Relaxed structures: Pm-3n V3Ge(110) on F-43m ZnSe(110)

2 cells of V3Ge(110) on 3 of ZnSe(110), with [1-10] along [1-1-2]; the film is strained by +3.4% and +3.4% in the plane and −2.8% along its normal. The learned potential PET-MAD placed the film on the substrate, for up to three pairs of terminations. DFT then relaxed up to 6 Å on each side of the interface, with the rest of the substrate held and the rest of the film rigid, and the same atoms of each slab alone.

The interface (16 Ge, 30 Se, 48 V and 30 Zn atoms), relaxed in r2SCAN+rVV10:
124
Lattice="3.9914 5.6447 0 -7.9828 5.6447 0 0 0 44.8" pbc="T T F"
Se -3.995 4.356 6.589
Se -0.003 4.356 6.589
Se -3.995 10.001 6.589
Zn -2 3.236 7.222
Zn 1.991 3.236 7.222
Zn -2 8.88 7.222
Zn -3.991 5.633 8.658
Zn 0.001 5.633 8.658
Zn -3.991 11.277 8.658
Se -5.988 7.052 8.759
Se -1.996 7.052 8.759
Se 1.995 7.052 8.759
Se -3.991 4.252 10.714
Se 0 4.252 10.714
Se -3.991 9.897 10.714
Zn -1.994 2.833 10.758
Zn 1.997 2.833 10.758
Zn -1.994 8.478 10.758
Zn 0 0 12.727
Se -1.996 1.411 12.727
Zn -3.991 5.645 12.727
Zn 0 5.645 12.727
Se -5.987 7.056 12.727
Se -1.996 7.056 12.727
Zn -1.996 2.822 14.723
Zn 1.996 2.822 14.723
Se -3.991 4.234 14.723
Se 0 4.234 14.723
Zn -1.996 8.467 14.723
Se -3.991 9.878 14.723
Zn 0 0 16.719
Se -1.996 1.411 16.719
Zn -3.991 5.645 16.719
Zn 0 5.645 16.719
Se -5.987 7.056 16.719
Se -1.996 7.056 16.719
Zn -1.996 2.822 18.714
Zn 1.996 2.822 18.714
Se -3.991 4.234 18.714
Se 0 4.234 18.714
Zn -1.996 8.467 18.714
Se -3.991 9.878 18.714
Se -5.982 7.032 20.638
Zn 0.003 0.051 20.659
Se -2.008 7.009 20.68
Se 1.983 7.051 20.716
Zn -4.005 5.599 20.776
Zn -0.021 5.618 20.754
Zn -1.951 3.11 22.391
Zn 1.973 2.962 22.458
Zn -1.958 8.493 22.584
Se -3.957 9.89 22.59
Se -3.978 4.256 22.857
Se 0.017 4.364 22.863
Se -5.651 7.187 24.412
Se -1.96 7.368 24.835
Zn -4.17 9.448 25
Zn -4.704 4.057 25.422
Zn -0.501 5.078 25.421
Se -0.914 1.081 25.593
V 1.25 3.033 26.233
V -3.915 6.618 26.165
V -2.324 3.036 26.307
V -6.523 5.887 26.278
V -0.702 7.447 27.04
V -2.748 8.889 27.086
V 1.205 6.084 27.24
V 3.167 4.626 27.276
V -1.31 4.498 27.788
V -4.247 4.644 27.782
V -0.294 1.878 27.883
V -5.405 7.377 27.925
Ge -2.8 6.706 28.616
Ge 1.156 3.902 28.735
Ge -6.788 5.334 28.746
Ge -2.817 2.545 28.754
V -0.332 6.036 29.402
V 2.649 6.06 29.439
V -1.313 8.85 29.389
V -4.268 8.873 29.447
V 1.181 1.795 30.324
V -0.815 3.227 30.309
V -2.815 4.651 30.294
V -4.802 6.034 30.311
V -2.311 7.439 31.117
V 1.677 4.628 31.175
V 0.67 7.436 31.16
V -3.321 10.255 31.152
Ge -0.817 1.098 31.899
Ge -4.809 3.921 31.899
Ge -0.815 5.332 31.899
Ge -4.806 8.154 31.899
V -2.307 3.23 32.677
V 0.673 3.202 32.674
V -3.319 6.024 32.674
V -6.298 6.052 32.677
V 3.177 4.625 33.505
V 1.179 6.04 33.504
V -0.815 7.448 33.505
V -2.813 8.862 33.504
V -0.299 1.828 34.385
V -4.29 4.65 34.385
V -1.33 4.604 34.385
V -5.321 7.427 34.385
Ge -2.807 2.515 35.124
Ge 1.176 3.916 35.125
Ge -6.798 5.337 35.124
Ge -2.816 6.738 35.125
V 2.618 5.954 35.896
V -0.257 6.125 35.897
V -1.373 8.776 35.896
V -4.249 8.948 35.897
V 1.182 1.803 36.735
V -0.817 3.217 36.738
V -2.81 4.626 36.735
V -4.808 6.04 36.738
V 1.645 4.579 37.605
V -2.347 7.401 37.605
V 0.717 7.509 37.604
V -3.274 10.331 37.604
Ge -0.849 1.054 38.234
Ge -4.84 3.877 38.234
Ge -0.78 5.378 38.233
Ge -4.771 8.2 38.233

The strained slab of Pm-3n V3Ge(110) alone (16 Ge and 48 V atoms), relaxed in r2SCAN+rVV10:
64
Lattice="3.9914 5.6447 0 -7.9828 5.6447 0 0 0 25.6" pbc="T T F"
V -2.407 3.073 6.866
V 0.747 3.35 6.864
V -6.394 5.903 6.867
V -3.202 6.14 6.864
V 3.178 4.619 7.747
V -2.817 8.857 7.747
V 1.179 6.025 7.752
V -0.824 7.441 7.753
V -0.261 1.883 8.204
V -1.382 4.527 8.202
V -4.25 4.703 8.203
V -5.373 7.349 8.193
Ge -2.786 2.543 9.265
Ge 1.147 3.866 9.264
Ge -6.777 5.366 9.267
Ge -2.849 6.692 9.264
V -0.312 6.043 9.907
V 2.66 6.011 9.905
V -1.331 8.833 9.905
V -4.302 8.867 9.906
V 1.175 1.795 10.849
V -0.821 3.205 10.85
V -2.816 4.616 10.85
V -4.811 6.029 10.849
V 1.675 4.617 11.655
V -2.317 7.44 11.656
V 0.674 7.435 11.657
V -3.317 10.257 11.658
Ge -0.822 1.089 12.41
Ge -4.813 3.911 12.41
Ge -0.819 5.322 12.41
Ge -4.811 8.144 12.41
V -2.311 3.22 13.188
V 0.668 3.192 13.185
V -6.303 6.042 13.188
V -3.323 6.014 13.185
V 3.172 4.616 14.016
V 1.174 6.03 14.015
V -0.819 7.438 14.016
V -2.817 8.852 14.015
V -0.303 1.818 14.896
V -4.295 4.64 14.896
V -1.334 4.595 14.896
V -5.326 7.417 14.896
Ge -2.811 2.505 15.635
Ge 1.171 3.906 15.636
Ge -6.803 5.327 15.635
Ge -2.82 6.729 15.636
V 2.614 5.944 16.407
V -0.262 6.115 16.408
V -1.378 8.766 16.407
V -4.253 8.938 16.408
V 1.177 1.794 17.246
V -0.821 3.207 17.249
V -2.814 4.616 17.246
V -4.813 6.03 17.249
V 1.64 4.569 18.116
V -2.351 7.391 18.116
V 0.713 7.499 18.115
V -3.279 10.321 18.115
Ge -0.853 1.044 18.745
Ge -4.845 3.867 18.745
Ge -0.785 5.368 18.744
Ge -4.776 8.191 18.744

The interface (16 Ge, 30 Se, 48 V and 30 Zn atoms), relaxed in r2SCAN+rVV10:
124
Lattice="3.9914 5.6447 0 -7.9828 5.6447 0 0 0 46.08" pbc="T T F"
Se -3.995 4.356 7.049
Se -0.003 4.356 7.049
Se -3.995 10.001 7.049
Zn -2 3.236 7.682
Zn 1.991 3.236 7.682
Zn -2 8.88 7.682
Zn -3.991 5.633 9.118
Zn 0.001 5.633 9.118
Zn -3.991 11.277 9.118
Se -5.988 7.052 9.219
Se -1.996 7.052 9.219
Se 1.995 7.052 9.219
Zn -1.994 2.833 11.218
Zn 1.997 2.833 11.218
Se -3.991 4.252 11.174
Se 0 4.252 11.174
Zn -1.994 8.478 11.218
Se -3.991 9.897 11.174
Zn 0 0 13.187
Se -1.996 1.411 13.187
Zn -3.991 5.645 13.187
Zn 0 5.645 13.187
Se -5.987 7.056 13.187
Se -1.996 7.056 13.187
Zn -1.996 2.822 15.183
Zn 1.996 2.822 15.183
Se -3.991 4.234 15.183
Se 0 4.234 15.183
Zn -1.996 8.467 15.183
Se -3.991 9.878 15.183
Zn 0 0 17.179
Se -1.996 1.411 17.179
Zn -3.991 5.645 17.179
Zn 0 5.645 17.179
Se -5.987 7.056 17.179
Se -1.996 7.056 17.179
Zn -1.996 2.822 19.174
Zn 1.996 2.822 19.174
Se -3.991 4.234 19.174
Se 0 4.234 19.174
Zn -1.996 8.467 19.174
Se -3.991 9.878 19.174
Zn -3.979 5.697 21.088
Se -5.996 7.059 21.12
Zn -0.007 0.033 21.157
Se -1.972 7.048 21.176
Se 1.975 7.04 21.194
Zn -0.01 5.575 21.257
Zn 1.923 3.019 22.914
Se -3.974 4.229 23.001
Zn -2.023 8.537 23.09
Zn -1.963 2.826 23.185
Se -3.993 9.934 23.181
Se -0.061 4.304 23.363
Zn -3.875 5.782 24.847
Se -5.721 7.333 24.956
Se 1.738 6.882 25.214
Se -1.887 7.359 25.413
Zn -3.835 9.567 25.667
Zn -0.053 4.808 26.073
Ge -4.14 3.931 26.449
Ge -0.203 0.938 26.514
V -1.871 3.006 27.005
V 1.797 2.961 27.036
V -5.745 5.772 26.997
V -2.489 5.689 27.084
V -0.187 7.314 27.671
V -2.208 8.714 27.725
V 1.754 5.853 27.926
V -4.193 10.171 28.041
V -0.721 4.449 28.546
V -4.75 7.255 28.592
V 0.357 1.763 28.686
V -3.646 4.542 28.775
Ge -2.176 6.64 29.444
Ge -2.195 2.376 29.458
Ge 1.777 3.777 29.508
Ge -6.151 5.207 29.483
V 0.305 5.903 30.171
V 3.299 5.913 30.21
V -3.674 8.714 30.193
V -0.705 8.672 30.207
V -0.197 3.09 31.093
V -2.192 4.49 31.086
V -4.189 5.912 31.099
V -6.193 7.323 31.102
V 2.294 4.519 31.912
V -1.698 7.341 31.912
V 1.28 7.318 31.911
V -2.711 10.14 31.911
Ge -0.209 0.978 32.688
Ge -4.2 3.8 32.688
Ge -0.21 5.214 32.688
Ge -4.201 8.036 32.688
V -1.696 3.108 33.464
V 1.276 3.085 33.466
V -5.688 5.93 33.464
V -2.716 5.908 33.466
V 1.79 5.924 34.274
V -0.207 7.334 34.274
V -2.201 8.746 34.274
V -4.198 10.157 34.274
V 0.28 1.672 35.202
V -3.711 4.494 35.202
V -0.732 4.476 35.173
V -4.723 7.298 35.173
Ge -2.213 2.38 35.882
Ge 1.799 3.822 35.862
Ge -6.204 5.203 35.882
Ge -2.193 6.644 35.862
V 0.346 6.003 36.716
V -3.645 8.826 36.716
V 3.222 5.835 36.884
V -0.769 8.657 36.884
V -0.2 3.125 37.447
V -2.181 4.526 37.447
V -4.191 5.947 37.447
V -6.172 7.349 37.447
V 2.149 4.321 38.344
V -1.843 7.143 38.344
V 1.252 7.295 38.277
V -2.739 10.118 38.277
Ge -0.209 5.217 39.055
Ge -4.2 8.039 39.055

The strained slab of Pm-3n V3Ge(110) alone (16 Ge and 48 V atoms), relaxed in r2SCAN+rVV10:
64
Lattice="3.9914 5.6447 0 -7.9828 5.6447 0 0 0 25.92" pbc="T T F"
Ge -0.263 0.905 6.574
Ge -4.247 3.722 6.574
V -1.893 2.825 7.299
V -5.889 5.64 7.306
V 1.185 3.028 7.378
V -2.727 5.794 7.378
V 1.776 5.93 8.203
V -0.196 7.324 8.204
V -2.218 8.761 8.206
V -4.178 10.147 8.207
V -0.777 4.414 8.786
V -4.763 7.245 8.798
V 0.343 1.749 8.906
V -3.661 4.58 8.906
Ge -2.192 2.411 9.774
Ge 1.776 3.786 9.762
Ge -6.181 5.237 9.78
Ge -2.218 6.611 9.762
V 0.284 5.911 10.46
V 3.27 5.905 10.473
V -3.711 8.729 10.458
V -0.718 8.726 10.473
V -0.212 3.103 11.377
V -2.2 4.508 11.378
V -4.201 5.928 11.376
V -6.19 7.333 11.376
V 2.294 4.521 12.187
V -1.697 7.344 12.187
V 1.281 7.32 12.186
V -2.711 10.143 12.186
Ge -0.209 0.981 12.963
Ge -4.2 3.803 12.963
Ge -0.209 5.216 12.963
Ge -4.201 8.039 12.963
V -1.696 3.11 13.738
V 1.276 3.088 13.741
V -5.687 5.933 13.738
V -2.715 5.91 13.741
V 1.791 5.927 14.549
V -0.206 7.337 14.549
V -2.201 8.749 14.549
V -4.198 10.159 14.549
V -0.731 4.479 15.447
V -4.723 7.301 15.447
V 0.281 1.674 15.477
V -3.711 4.497 15.477
Ge 1.799 3.824 16.137
Ge -2.192 6.647 16.137
Ge -2.212 2.383 16.157
Ge -6.204 5.205 16.157
V 0.347 6.006 16.991
V -3.645 8.828 16.991
V 3.223 5.838 17.159
V -0.769 8.66 17.159
V -0.199 3.127 17.722
V -2.18 4.529 17.722
V -4.191 5.95 17.722
V -6.172 7.351 17.722
V 2.149 4.323 18.618
V -1.842 7.146 18.618
V 1.253 7.298 18.552
V -2.739 10.121 18.552
Ge -0.209 5.219 19.329
Ge -4.2 8.042 19.329
